Relaxed structures from a DFT study of these cases:
- tricarbonyl(trimethylenemethane)ruthenium adsorbed on a full inhibitor layer of (dimethylamino)trimethylsilane (bound by SiMe3(NMe2) + H* → SiC3H9* + C2H7N; 2.5 per nm²) on a disordered RuO2 layer on Ru(0001), with 3.8 OH per nm² (a model of ruthenium's native oxide)
- the reaction Ru(tmm)(CO)3 → Ru(tmm)(CO)2* + CO (Ru(tmm)(CO)3 = tricarbonyl(trimethylenemethane)ruthenium) at a full inhibitor layer of (dimethylamino)trimethylsilane (bound by SiMe3(NMe2) + H* → SiC3H9* + C2H7N; 2.5 per nm²) on a disordered RuO2 layer on Ru(0001), with 3.8 OH per nm² (a model of ruthenium's native oxide)
- the reaction O-H* + Ru(tmm)(CO)3 → O-Ru(CO)3(tmm·H)* (Ru(tmm)(CO)3 = tricarbonyl(trimethylenemethane)ruthenium) at a full inhibitor layer of (dimethylamino)trimethylsilane (bound by SiMe3(NMe2) + H* → SiC3H9* + C2H7N; 2.5 per nm²) on a disordered RuO2 layer on Ru(0001), with 3.8 OH per nm² (a model of ruthenium's native oxide)
- tricarbonyl(trimethylenemethane)ruthenium adsorbed on a full inhibitor layer of (dimethylamino)trimethylsilane (bound by SiMe3(NMe2) + H* → SiC3H9* + C2H7N; 2.5 per nm²), less one molecule per cell, on a disordered RuO2 layer on Ru(0001), with 3.8 OH per nm² (a model of ruthenium's native oxide)
- the reaction Ru(tmm)(CO)3 → Ru(tmm)(CO)2* + CO (Ru(tmm)(CO)3 = tricarbonyl(trimethylenemethane)ruthenium) at a full inhibitor layer of (dimethylamino)trimethylsilane (bound by SiMe3(NMe2) + H* → SiC3H9* + C2H7N; 2.5 per nm²), less one molecule per cell, on a disordered RuO2 layer on Ru(0001), with 3.8 OH per nm² (a model of ruthenium's native oxide)
- the reaction O-H* + Ru(tmm)(CO)3 → O-Ru(CO)3(tmm·H)* (Ru(tmm)(CO)3 = tricarbonyl(trimethylenemethane)ruthenium) at a full inhibitor layer of (dimethylamino)trimethylsilane (bound by SiMe3(NMe2) + H* → SiC3H9* + C2H7N; 2.5 per nm²), less one molecule per cell, on a disordered RuO2 layer on Ru(0001), with 3.8 OH per nm² (a model of ruthenium's native oxide)

They can include metastable forms and reference structures, such as a clean host or a free molecule. Learned potentials proposed many of the starting structures, and made any amorphous part.

A slab (C18H44O37Ru92Si4, net moment 1.6 μB), relaxed in r2SCAN+rVV10 with the first 25 atoms held:
195
Lattice="13.485 0 0 -6.7425 11.6784 0 0 0 30" pbc="T T F"
Ru 1.348 0.779 6
Ru 4.045 0.779 6
Ru 6.742 0.779 6
Ru 9.439 0.779 6
Ru 12.136 0.779 6
Ru 0 3.114 6
Ru 2.697 3.114 6
Ru 5.394 3.114 6
Ru 8.091 3.114 6
Ru 10.788 3.114 6
Ru -1.349 5.45 6
Ru 1.348 5.45 6
Ru 4.045 5.45 6
Ru 6.742 5.45 6
Ru 9.439 5.45 6
Ru -2.697 7.786 6
Ru 0 7.786 6
Ru 2.697 7.786 6
Ru 5.394 7.786 6
Ru 8.091 7.786 6
Ru -4.046 10.121 6
Ru -1.349 10.121 6
Ru 1.348 10.121 6
Ru 4.045 10.121 6
Ru 6.742 10.121 6
Ru 5.39 1.558 8.034
Ru 1.345 3.892 8.036
Ru 6.736 3.892 8.016
Ru 9.438 3.889 8.011
Ru -2.674 6.222 8.031
Ru -0.019 6.238 8.037
Ru -4.041 8.543 8.034
Ru -1.342 8.57 8.045
Ru 1.356 8.568 8.029
Ru 6.744 8.558 8.019
Ru -5.375 10.918 8.034
Ru -2.701 10.889 8.043
Ru 0.003 1.54 8.073
Ru 8.096 1.537 8.06
Ru 10.78 1.541 8.076
Ru 2.674 1.571 8.086
Ru -1.355 3.894 8.064
Ru 4.027 3.901 8.056
Ru 2.73 6.234 8.05
Ru 5.408 6.214 8.07
Ru 8.08 6.236 8.052
Ru 4.076 8.59 8.062
Ru -0.002 10.894 8.061
Ru 2.718 10.887 8.094
Ru 5.393 10.916 8.074
Ru 9.448 5.423 10.041
Ru 1.349 5.522 10.03
Ru 6.687 0.75 10.131
Ru 4.046 0.878 10.125
Ru 8.12 3.044 10.079
Ru 5.406 3.094 10.086
Ru 10.739 3.092 10.065
Ru -0.031 3.181 10.088
Ru 6.776 5.358 10.123
Ru -2.684 7.739 10.085
Ru 5.429 7.692 10.143
Ru -0.001 7.798 10.101
Ru 2.775 7.791 10.093
Ru 8.172 7.77 10.123
Ru 1.255 10.033 10.136
Ru -4.003 10.062 10.094
Ru 6.827 10.259 10.061
Ru 1.306 0.832 10.216
Ru 12.168 0.806 10.198
Ru 9.417 0.871 10.219
Ru 2.622 3.18 10.18
Ru -1.304 5.433 10.2
Ru 4.104 5.45 10.16
Ru -1.302 10.112 10.165
Ru 4.253 10.049 10.277
O 2.616 10.776 11.382
O 8.806 2.296 11.784
O -0.603 4.201 11.823
O -2.726 9.853 11.772
O 4.008 1.314 12.009
O 9.529 5.045 11.954
O 1.189 6.079 11.987
O 5.713 7.344 12.043
O 6.622 0.652 12.098
O 8.464 7.609 12.12
O 2.992 7.942 12.063
O 1.297 1.005 12.242
O 11.91 1.134 12.247
O 2.271 3.46 12.151
O 6.852 4.799 12.231
Ru 6.831 8.901 12.23
O 5.086 9.934 12.223
Ru -3.913 11.493 12.304
Ru 6.89 2.585 12.361
Ru 4.149 3.237 12.413
Ru 6.515 11.35 12.362
O 4.143 5.273 12.457
Ru -0.272 7.492 12.618
Ru -2.996 8.011 12.628
Ru 1.695 9.387 12.633
Ru -2.16 5.429 12.756
Ru -0.794 10.478 12.796
O -5.383 10.249 12.863
Ru 0.866 4.57 13.176
Ru 8.244 5.798 13.223
Ru 2.639 6.467 13.264
Ru 5.773 5.996 13.483
O -1.412 8.703 13.548
O 5.502 2.809 13.584
O 11.075 3.754 13.739
O -0.531 5.871 13.751
O -3.412 6.505 13.827
O 1.28 7.854 13.786
O 0.776 10.545 13.786
O -2.492 11.185 13.819
Ru 12.207 2.082 13.896
O 0.259 2.981 14.079
O 8.365 4.216 14.275
O 7.214 6.98 14.298
O 12.953 0.234 14.386
O 4.271 7.061 14.385
O 2.087 5.114 14.753
H 5.825 8.832 14.754
Ru 9.648 3.074 14.934
H 1.868 0.969 15.104
H 3.203 2.128 15.11
O 5.708 4.952 15.134
H 7.487 9.28 15.193
H 3.535 10.245 15.182
H 4.195 6.679 15.273
H 5.988 1.345 15.421
O 11.17 1.963 15.392
Si -2.66 11.531 15.434
C 6.444 9.343 15.495
C 2.824 1.212 15.576
H 7.972 1.227 15.658
Si 5.834 11.053 15.748
H -4.07 9.546 15.949
H -0.243 11.36 15.864
H 10.168 0.058 16.046
C 5.742 0.457 16.011
H -0.764 4.346 15.97
C 3.989 10.787 16.022
O 8.554 1.839 16.127
H -0.986 6.091 16.087
H -2.358 9.217 16.205
Si 1.432 5.484 16.269
H 8.47 6.171 16.289
H 2.674 7.71 16.329
H 0.931 7.876 16.296
C -3.14 9.971 16.335
H 6.333 8.777 16.422
C -0.408 5.25 16.465
H 2.63 1.435 16.627
H 10.6 4.756 16.662
Si 6.082 5.317 16.692
C 1.748 7.279 16.706
C 9.863 3.965 16.795
H 8.869 4.373 16.908
H 3.83 10.169 16.91
C 7.676 6.272 17.023
H 5.719 0.741 17.063
H 0.136 1.193 17.105
H 7.435 7.333 17.071
C -0.028 0.123 17.216
H 6.813 3.003 17.196
H 3.212 3.981 17.194
H 4.793 7.442 17.154
H 5.077 3.173 17.337
H 1.595 3.306 17.348
H -5.787 11.33 17.289
H -1.302 2.656 17.356
C 2.179 4.226 17.431
H -3.267 10.143 17.408
H -0.596 5.144 17.54
C 6.026 3.665 17.559
C 4.858 6.44 17.584
H 3.853 6.047 17.704
Ru 9.535 0.946 17.793
H 1.745 7.395 17.794
C 10.194 3.108 17.967
H 8.065 5.992 18.009
C 11.435 2.534 18.12
C 1.321 11.571 18.248
H 6.194 11.621 18.159
H 2.128 4.558 18.472
H 6.102 3.767 18.645
H 5.273 6.571 18.59
O 0.477 10.938 18.699
H 8.174 3.11 18.772
C 9.163 2.696 18.909
H 11.764 2.16 19.082
C 10.402 0.134 19.198
H 9.452 2.578 19.949
O 4.18 11.286 20.078

A slab (C16H36O38Ru92Si3, net moment 4 μB), relaxed in r2SCAN+rVV10 with the first 25 atoms held:
185
Lattice="13.485 0 0 -6.7425 11.6784 0 0 0 27.5" pbc="T T F"
Ru 1.348 0.779 6
Ru 4.045 0.779 6
Ru 6.742 0.779 6
Ru 9.439 0.779 6
Ru 12.136 0.779 6
Ru 0 3.114 6
Ru 2.697 3.114 6
Ru 5.394 3.114 6
Ru 8.091 3.114 6
Ru 10.788 3.114 6
Ru -1.349 5.45 6
Ru 1.348 5.45 6
Ru 4.045 5.45 6
Ru 6.742 5.45 6
Ru 9.439 5.45 6
Ru -2.697 7.786 6
Ru 0 7.786 6
Ru 2.697 7.786 6
Ru 5.394 7.786 6
Ru 8.091 7.786 6
Ru -4.046 10.121 6
Ru -1.349 10.121 6
Ru 1.348 10.121 6
Ru 4.045 10.121 6
Ru 6.742 10.121 6
Ru 5.387 1.561 8.024
Ru 1.336 3.901 8.034
Ru 4.033 3.903 8.039
Ru 6.732 3.891 8.027
Ru 9.435 3.892 8.02
Ru -2.679 6.216 8.039
Ru -0.025 6.24 8.048
Ru -4.041 8.544 8.034
Ru -1.341 8.569 8.047
Ru 1.354 8.566 8.035
Ru 6.746 8.553 8.013
Ru -5.37 10.919 8.034
Ru -2.701 10.887 8.038
Ru 0.013 1.544 8.074
Ru 8.099 1.546 8.06
Ru 10.782 1.539 8.075
Ru 2.668 1.563 8.075
Ru -1.355 3.902 8.068
Ru 2.726 6.233 8.052
Ru 5.413 6.21 8.072
Ru 8.086 6.229 8.066
Ru 4.074 8.593 8.062
Ru 0.001 10.892 8.056
Ru 2.717 10.883 8.091
Ru 5.391 10.91 8.06
Ru 1.349 5.526 10.043
Ru 6.832 10.246 10.047
Ru 6.685 0.755 10.101
Ru 4.047 0.875 10.103
Ru 5.369 3.097 10.094
Ru 8.122 3.053 10.095
Ru 10.735 3.091 10.062
Ru -0.031 3.183 10.09
Ru 2.614 3.17 10.134
Ru 6.785 5.352 10.145
Ru 9.446 5.412 10.084
Ru -2.683 7.741 10.079
Ru 5.439 7.706 10.129
Ru -0.007 7.799 10.117
Ru 2.776 7.794 10.09
Ru 8.176 7.776 10.117
Ru 1.257 10.031 10.147
Ru -3.986 10.06 10.102
Ru 12.171 0.816 10.162
Ru 9.421 0.868 10.212
Ru -1.301 5.445 10.245
Ru 4.104 5.459 10.156
Ru -1.296 10.127 10.16
Ru 1.307 0.835 10.261
Ru 4.256 10.059 10.275
O 2.615 10.779 11.384
O 8.871 2.304 11.762
O -0.666 4.24 11.829
O -2.695 9.892 11.799
O 6.608 0.64 12.031
O 4.009 1.331 11.977
O 9.534 5.056 12.041
O 1.21 6.063 12.018
O 5.723 7.395 12.023
O 12.031 1.141 12.119
O 2.264 3.488 12.119
O 8.485 7.635 12.103
O 2.988 7.974 12.061
Ru 6.864 8.927 12.235
O 5.129 9.979 12.208
O 1.332 1.059 12.281
Ru 4.137 3.278 12.349
O 6.924 4.802 12.32
Ru 6.574 11.384 12.338
Ru -3.895 11.518 12.316
Ru 6.925 2.555 12.41
O 4.173 5.31 12.399
Ru -2.957 8.042 12.611
Ru -0.242 7.474 12.665
Ru 1.701 9.409 12.669
Ru -2.153 5.453 12.818
Ru -0.785 10.496 12.798
O -5.352 10.26 12.905
Ru 0.86 4.519 13.183
Ru 8.261 5.901 13.29
Ru 2.693 6.485 13.256
Ru 5.785 6.027 13.463
O 5.404 2.812 13.552
O -1.387 8.724 13.553
O -0.504 5.848 13.825
O -3.41 6.596 13.83
O 1.31 7.863 13.808
O 0.79 10.615 13.798
Ru 12.066 2.062 13.925
O 10.993 3.776 13.906
O -2.429 11.28 13.852
H 7.847 0.846 14.022
O 0.144 3.022 14.004
O 10.321 1.407 14.093
O 7.64 1.798 14.163
Ru 9.245 2.934 14.323
O 7.15 7.114 14.308
O 12.874 0.246 14.356
O 4.314 7.101 14.368
O 2.271 4.97 14.629
H 4.126 9.532 14.671
H 5.817 3.992 14.796
O 8.407 4.62 14.827
H 1.705 0.733 15.013
H 2.859 2.064 15.024
O 5.62 4.918 15.019
H 3.239 10.963 15.232
H 4.275 6.8 15.287
H 7.14 9.106 15.448
C 2.599 1.117 15.511
C 4.033 10.258 15.485
Si -2.692 11.623 15.458
Si 5.669 11.11 15.736
H 5.758 1.713 15.798
H -3.673 9.364 15.796
H 6.421 0.106 16.13
H -0.45 4.663 16.134
C 5.539 0.742 16.243
C 7.015 9.915 16.169
H -5.53 10.461 16.242
H 8.205 1.724 16.319
C 9.105 2.334 16.313
Si 1.957 5.166 16.273
C -3.196 6.567 16.265
O -2.147 7.015 16.299
H 0.84 7.373 16.252
C -2.974 10.006 16.337
H 2.574 7.609 16.386
H -2.019 9.479 16.391
H 3.742 9.712 16.388
H 2.33 1.343 16.548
H 9.981 1.707 16.459
H 0.457 3.204 16.577
C 7.054 6.499 16.625
C 0.383 4.281 16.729
C 1.748 6.969 16.703
H 11.974 1.669 16.831
Ru 8.735 5.512 16.798
H 3.607 3.424 16.898
O 6.08 7.017 16.924
C 12.366 0.694 17.127
H 11.124 3.813 17.127
H 4.302 5.024 17.1
H 6.813 9.469 17.146
C 3.388 4.443 17.225
H 5.353 0.871 17.314
C 9.043 3.371 17.364
H -3.348 10.137 17.356
H -0.106 0.862 17.501
H 6.898 3.323 17.458
C 10.229 4.062 17.686
H 0.168 4.469 17.786
H 1.662 7.058 17.791
C 7.785 3.786 17.875
H 11.756 0.334 17.962
H 3.135 4.414 18.29
C 8.871 6.335 18.444
H 10.408 4.448 18.682
H 7.689 4.121 18.901
O 8.943 6.856 19.462

A slab (C16H36O38Ru92Si3, net moment 5.2 μB), relaxed in r2SCAN+rVV10 with the first 25 atoms held:
185
Lattice="13.485 0 0 -6.7425 11.6784 0 0 0 27.5" pbc="T T F"
Ru 1.348 0.779 6
Ru 4.045 0.779 6
Ru 6.742 0.779 6
Ru 9.439 0.779 6
Ru 12.136 0.779 6
Ru 0 3.114 6
Ru 2.697 3.114 6
Ru 5.394 3.114 6
Ru 8.091 3.114 6
Ru 10.788 3.114 6
Ru -1.349 5.45 6
Ru 1.348 5.45 6
Ru 4.045 5.45 6
Ru 6.742 5.45 6
Ru 9.439 5.45 6
Ru -2.697 7.786 6
Ru 0 7.786 6
Ru 2.697 7.786 6
Ru 5.394 7.786 6
Ru 8.091 7.786 6
Ru -4.046 10.121 6
Ru -1.349 10.121 6
Ru 1.348 10.121 6
Ru 4.045 10.121 6
Ru 6.742 10.121 6
Ru 5.393 1.553 8.03
Ru 1.348 3.893 8.036
Ru 6.746 3.878 8.032
Ru 9.419 3.881 8.027
Ru -2.673 6.223 8.024
Ru -0.021 6.237 8.035
Ru 2.725 6.235 8.049
Ru 5.398 6.22 8.048
Ru 8.085 6.245 8.03
Ru -4.041 8.547 8.037
Ru -1.344 8.571 8.045
Ru 1.351 8.568 8.036
Ru 6.748 8.561 8.018
Ru -5.372 10.922 8.032
Ru -2.704 10.892 8.041
Ru 0.012 1.541 8.074
Ru 8.086 1.54 8.079
Ru 10.779 1.54 8.072
Ru 2.678 1.568 8.088
Ru -1.355 3.893 8.066
Ru 4.04 3.897 8.06
Ru 4.069 8.596 8.06
Ru -0.003 10.9 8.071
Ru 2.709 10.88 8.087
Ru 5.39 10.921 8.063
Ru 9.439 5.426 10.019
Ru 1.342 5.526 10.031
Ru 6.824 10.27 10.043
Ru 4.064 0.866 10.134
Ru 8.124 3.029 10.137
Ru 5.376 3.093 10.087
Ru 10.73 3.088 10.066
Ru -0.022 3.185 10.087
Ru 6.767 5.4 10.071
Ru 4.093 5.471 10.147
Ru -2.689 7.728 10.085
Ru 5.421 7.708 10.119
Ru -0.01 7.791 10.104
Ru 2.767 7.797 10.094
Ru 8.167 7.774 10.123
Ru -3.997 10.062 10.099
Ru 6.686 0.762 10.153
Ru 12.169 0.816 10.175
Ru 9.424 0.854 10.207
Ru 2.625 3.171 10.194
Ru -1.305 5.432 10.203
Ru 1.248 10.02 10.158
Ru -1.311 10.13 10.167
Ru 1.309 0.835 10.25
Ru 4.251 10.07 10.263
O 2.603 10.763 11.39
O 8.982 2.172 11.794
O -0.587 4.207 11.813
O -2.748 9.819 11.796
O 9.515 5.025 11.91
O 4.051 1.315 12.018
O 6.726 5.092 12.031
O 1.178 6.071 11.998
O 5.632 7.501 12.04
O 6.658 0.569 12.113
O 2.249 3.459 12.134
O 8.446 7.647 12.143
O 2.952 7.956 12.071
O 11.926 1.158 12.211
Ru 6.842 8.972 12.217
O 5.121 10.012 12.168
O 1.351 1.039 12.279
Ru -3.875 11.499 12.331
Ru 4.141 3.265 12.353
O 4.101 5.324 12.357
Ru 6.561 11.411 12.356
Ru -0.291 7.467 12.64
Ru -3.017 7.958 12.634
Ru -2.159 5.411 12.725
Ru 1.679 9.407 12.699
Ru -0.838 10.418 12.78
Ru 7.321 2.255 12.927
O -5.361 10.285 12.889
Ru 8.162 5.796 13.114
Ru 0.874 4.553 13.181
Ru 2.623 6.47 13.269
O 5.601 2.829 13.386
Ru 5.716 6.1 13.407
O 11.078 3.692 13.64
O -1.447 8.654 13.572
O 8.038 3.982 13.805
O -0.553 5.823 13.782
O -3.439 6.414 13.787
O 1.255 7.847 13.803
H 3.831 9.983 13.811
O 0.665 10.491 13.834
Ru 12.19 2.044 13.893
O -2.484 11.172 13.88
O 0.229 2.965 14.072
O 12.856 0.169 14.384
O 7.217 6.851 14.37
O 4.228 7.094 14.415
H 5.682 3.99 14.563
H 2.926 11.298 14.643
O 7.964 1.75 14.75
Ru 9.51 3.007 14.666
O 2.175 5.029 14.714
H 6.439 8.821 14.736
C 3.589 10.443 14.781
O 5.47 4.892 14.867
H -4.479 8.785 14.869
O 10.99 1.796 15.215
H 4.177 6.649 15.274
H 1.566 0.027 15.405
H 3.098 9.705 15.418
Si -2.933 10.704 15.428
Si 5.27 10.899 15.496
H 2.769 1.297 15.572
H 5.41 1.871 15.644
H -2.943 8.213 15.557
C -3.689 9.007 15.592
C 6.243 9.338 15.676
C 2.509 0.287 15.896
H -0.032 7.094 15.95
C 9.708 4.186 16.023
H -0.804 9.756 16.149
H 4.55 3.293 16.2
H 7.207 9.524 16.15
Si 1.681 5.323 16.311
H 1.528 7.825 16.34
H 5.694 8.625 16.298
H -0.705 11.507 16.255
H -0.477 4.102 16.36
C -1.361 10.655 16.428
C 5.069 2.399 16.538
H 6.765 4.58 16.492
H 0.867 2.986 16.646
C 0.869 6.981 16.554
H -4.169 8.944 16.576
C 0.494 3.993 16.847
O 9.922 5.02 16.791
Ru 8.181 1.914 16.879
H 4.143 5.526 16.918
H 2.324 0.306 16.974
C 8.699 0.122 17.113
H 4.368 1.747 17.055
C 5.315 11.668 17.197
H 11.414 0.853 17.33
C 6.982 3.892 17.302
H 13.087 0.304 17.394
C 3.203 5.264 17.408
C 6.196 2.752 17.469
H -1.58 10.585 17.497
O 2.127 10.728 17.487
H 0.584 7.043 17.61
H 3.342 4.263 17.82
H 0.338 4.092 17.926
H 5.057 10.909 17.941
H 7.566 4.277 18.13
C 9.264 2.338 18.283
H 3.058 5.946 18.25
C 6.623 1.772 18.414
H 6.072 0.84 18.463
O 9.971 2.611 19.147
H 7.046 2.09 19.36

A slab (C15H36O37Ru92Si3, net moment 3.5 μB), relaxed in r2SCAN+rVV10 with the first 25 atoms held:
183
Lattice="13.485 0 0 -6.7425 11.6784 0 0 0 27.5" pbc="T T F"
Ru 1.348 0.779 6
Ru 4.045 0.779 6
Ru 6.742 0.779 6
Ru 9.439 0.779 6
Ru 12.136 0.779 6
Ru 0 3.114 6
Ru 2.697 3.114 6
Ru 5.394 3.114 6
Ru 8.091 3.114 6
Ru 10.788 3.114 6
Ru -1.349 5.45 6
Ru 1.348 5.45 6
Ru 4.045 5.45 6
Ru 6.742 5.45 6
Ru 9.439 5.45 6
Ru -2.697 7.786 6
Ru 0 7.786 6
Ru 2.697 7.786 6
Ru 5.394 7.786 6
Ru 8.091 7.786 6
Ru -4.046 10.121 6
Ru -1.349 10.121 6
Ru 1.348 10.121 6
Ru 4.045 10.121 6
Ru 6.742 10.121 6
Ru 5.389 1.561 8.031
Ru 1.336 3.899 8.033
Ru 4.035 3.899 8.038
Ru 6.732 3.887 8.025
Ru 9.431 3.887 8.018
Ru -2.676 6.217 8.036
Ru -0.025 6.239 8.046
Ru -4.04 8.543 8.034
Ru -1.341 8.569 8.046
Ru 1.355 8.566 8.036
Ru 6.747 8.555 8.014
Ru -5.372 10.92 8.034
Ru -2.7 10.888 8.038
Ru 0.011 1.544 8.074
Ru 8.098 1.547 8.066
Ru 10.781 1.538 8.076
Ru 2.669 1.564 8.075
Ru -1.355 3.901 8.066
Ru 2.726 6.234 8.05
Ru 5.412 6.214 8.07
Ru 8.085 6.232 8.06
Ru 4.075 8.592 8.064
Ru 0.002 10.893 8.058
Ru 2.714 10.884 8.09
Ru 5.39 10.912 8.06
Ru 1.349 5.522 10.038
Ru 6.829 10.249 10.045
Ru 6.684 0.75 10.117
Ru 4.046 0.871 10.109
Ru 8.116 3.048 10.113
Ru 5.374 3.095 10.102
Ru 10.738 3.091 10.06
Ru -0.032 3.183 10.088
Ru 2.616 3.168 10.134
Ru 6.785 5.354 10.131
Ru 9.449 5.412 10.065
Ru -2.683 7.738 10.08
Ru 5.436 7.702 10.139
Ru -0.006 7.796 10.115
Ru 2.777 7.79 10.094
Ru 8.176 7.778 10.118
Ru -3.986 10.061 10.099
Ru 1.309 0.834 10.248
Ru 12.171 0.815 10.167
Ru 9.421 0.864 10.218
Ru -1.304 5.442 10.242
Ru 4.102 5.456 10.151
Ru 1.255 10.026 10.152
Ru -1.3 10.122 10.157
Ru 4.252 10.062 10.272
O 2.61 10.772 11.389
O 8.85 2.288 11.788
O -0.664 4.234 11.828
O -2.708 9.872 11.791
O 4.01 1.319 11.986
O 9.55 5.062 12.005
O 1.205 6.047 12.012
O 5.7 7.409 12.041
O 6.606 0.603 12.053
O 11.999 1.142 12.131
O 2.261 3.474 12.115
O 8.473 7.664 12.121
O 2.988 7.945 12.067
O 6.908 4.845 12.243
Ru 6.846 8.944 12.223
O 5.113 9.983 12.188
O 1.332 1.041 12.275
Ru 6.554 11.396 12.345
Ru -3.894 11.505 12.322
Ru 6.921 2.506 12.426
Ru 4.129 3.262 12.356
O 4.158 5.291 12.373
Ru -2.957 8.024 12.616
Ru -0.239 7.459 12.659
Ru 1.706 9.388 12.679
Ru -2.15 5.449 12.819
Ru -0.782 10.479 12.808
O -5.371 10.265 12.895
Ru 0.861 4.507 13.181
Ru 8.259 5.911 13.213
Ru 2.684 6.45 13.255
Ru 5.782 6.026 13.408
O -1.385 8.703 13.547
O 5.415 2.824 13.555
O -0.503 5.836 13.825
O -3.41 6.581 13.838
O 1.307 7.837 13.812
O 0.783 10.579 13.811
O -2.426 11.254 13.831
Ru 12.093 2.032 13.95
O 11.008 3.753 13.872
O 0.164 2.997 14.003
H 7.837 0.89 14.18
O 10.354 1.393 14.196
O 7.654 1.848 14.281
H 4.054 9.488 14.35
O 12.848 0.197 14.376
Ru 9.302 2.942 14.358
O 4.311 7.023 14.381
O 7.174 6.983 14.442
O 8.323 4.564 14.627
O 2.267 4.93 14.629
H 5.745 3.949 14.881
H 3.165 10.89 15.004
H 1.674 0.478 15.103
O 5.726 4.898 15.093
H 2.807 1.828 15.155
H 7.11 9.012 15.223
C 3.923 10.135 15.221
H 4.268 6.643 15.271
Si -2.719 11.378 15.473
C 2.566 0.86 15.607
H -3.82 9.155 15.551
Si 5.549 10.939 15.654
H 5.771 1.397 15.866
C 6.854 9.685 16.042
H -2.149 9.07 16.098
H 3.571 9.518 16.053
C -3.057 9.676 16.136
H -0.52 4.659 16.169
Ru 7.375 5.657 16.184
H -0.345 11.449 16.16
C 5.528 0.422 16.291
Si 1.931 5.088 16.281
H 0.936 7.355 16.275
H 9.041 1.636 16.449
C 9.522 2.618 16.412
H -5.722 10.186 16.376
H 10.601 2.509 16.521
H 0.379 3.172 16.54
H 2.678 7.483 16.459
H 2.303 1.037 16.655
C 0.328 4.247 16.722
C 1.806 6.889 16.741
H 3.428 3.226 16.939
H 6.928 3.179 16.851
H 6.494 9.068 16.869
H 4.29 4.756 17.001
C 8.852 6.434 16.973
C 12.129 0.335 17.179
H -0.679 1.194 17.153
C 3.33 4.28 17.206
H -3.399 9.697 17.174
H 11.118 0.703 17.346
H 5.358 0.541 17.365
C 8.966 3.527 17.431
C 7.54 3.913 17.384
C 6.354 6.48 17.453
O -3.73 6.93 17.481
H 0.146 4.405 17.79
H 1.7 6.966 17.827
H 5.663 11.416 18.053
H 3.142 4.341 18.282
O 5.704 6.962 18.277
H 10.84 3.654 18.423
C 9.787 3.905 18.431
H 7.136 4.069 18.383
H 9.415 4.475 19.275
